Relaxed structures: AlSb/InP0.5Sb0.5 on GaSb(001)

Each layer is strained to the substrate's lattice, and an alloy is one quasirandom cell.

A superlattice of the two layers (Al24In24P14Sb34), relaxed in r2SCAN:
96
Lattice="8.6394 0 0 0 8.6394 0 0 0 37.5126" pbc="T T T"
Al 8.612 0.005 0.679
Al 4.32 4.158 0.74
Al 8.636 4.314 0.652
Al 4.348 0.151 0.777
Sb 2.136 0.022 2.258
Sb 6.506 0.025 2.311
Sb 2.135 4.292 2.257
Sb 6.502 4.294 2.263
Al 2.163 6.478 3.799
Al 6.477 6.469 3.819
Al 2.126 2.156 3.85
Al 6.511 2.17 3.871
Sb 4.314 2.162 5.391
Sb 0.005 6.475 5.383
Sb 4.315 6.475 5.384
Sb 0.004 2.162 5.451
Al 0.003 4.335 6.981
Al 4.317 4.32 6.961
Al 0.001 8.622 6.977
Al 4.318 8.637 6.957
Sb 2.164 4.323 8.535
Sb 6.475 4.323 8.536
Sb 2.164 8.634 8.537
Sb 6.475 8.634 8.536
Al 2.16 2.163 10.098
Al 6.479 2.159 10.103
Al 2.161 6.475 10.104
Al 6.477 6.478 10.108
Sb 0.004 2.165 11.67
Sb 4.316 2.164 11.67
Sb 0.004 6.474 11.672
Sb 4.315 6.473 11.667
Al 0.016 0 13.23
Al 4.32 4.323 13.244
Al 4.305 8.633 13.222
Al 8.637 4.32 13.251
Sb 2.164 4.325 14.819
Sb 6.473 4.326 14.821
Sb 2.167 8.633 14.819
Sb 6.475 8.633 14.755
Al 6.457 2.126 16.339
Al 2.179 2.162 16.382
Al 2.161 6.476 16.406
Al 6.48 6.515 16.364
Sb 4.339 2.134 17.938
Sb 8.618 2.124 17.864
Sb 4.341 6.512 17.938
Sb 8.62 6.508 17.934
In 8.516 4.28 19.605
In 8.634 0.035 19.717
In 4.467 4.325 19.656
In 4.313 0.003 19.765
P 2.131 0.037 21.189
P 6.496 0.019 21.174
Sb 2.149 4.308 21.221
P 6.513 4.293 21.195
In 6.569 6.487 22.583
In 6.493 2.14 22.675
In 2.029 6.647 22.737
In 2.157 2.02 22.827
P 4.372 2.08 24.189
P 8.596 2.117 24.192
P 8.571 6.542 24.196
Sb 4.349 6.512 24.281
In 8.618 4.329 25.554
In 8.521 0.015 25.715
In 4.317 4.116 25.727
In 4.474 0.16 25.892
Sb 2.124 0.051 27.411
P 6.554 0.085 27.372
Sb 2.092 4.239 27.388
Sb 6.526 4.284 27.398
In 6.49 6.667 28.875
In 6.619 2.019 29.058
In 2.184 6.455 29.06
In 1.976 2.15 29.243
Sb 4.358 2.114 30.724
P 8.555 2.085 30.739
Sb 8.588 6.518 30.708
Sb 4.401 6.55 30.731
In 8.478 4.162 32.22
In 8.627 0.123 32.402
In 4.528 4.325 32.392
In 4.312 0.021 32.568
Sb 2.125 4.289 33.828
P 6.528 0.044 33.927
P 2.097 0.069 33.924
P 6.565 4.268 33.93
In 6.631 6.483 35.294
In 6.505 2.146 35.445
In 1.988 6.605 35.377
In 2.147 2.076 35.533
P 4.345 2.137 36.937
Sb 4.332 6.49 36.897
P 8.621 2.143 36.972
P 8.608 6.501 36.959
